Relaxed surfaces of SiZrSb (P4/nmm)

Miller indices refer to the conventional cell with roughly a = 3.8 Å, c = 8.6 Å. A slab's termination, or an adsorbate's site, needn't be the most stable one. Unless it was free, the lattice is the bulk crystal's, which may come from another functional.

A (001) slab (4 Sb, 4 Si and 4 Zr atoms), relaxed in r2SCAN:
12
Lattice="3.749 0 0 0 3.749 0 0 0 30.5145" pbc="T T F"
Sb 2.812 2.812 7.597
Zr 0.937 0.937 8.753
Si 2.812 0.937 10.907
Si 0.937 2.812 10.907
Zr 2.812 2.812 13.005
Sb 0.937 0.937 14.312
Sb 2.812 2.812 16.202
Zr 0.937 0.937 17.509
Si 2.812 0.937 19.608
Si 0.937 2.812 19.608
Zr 2.812 2.812 21.762
Sb 0.937 0.937 22.917
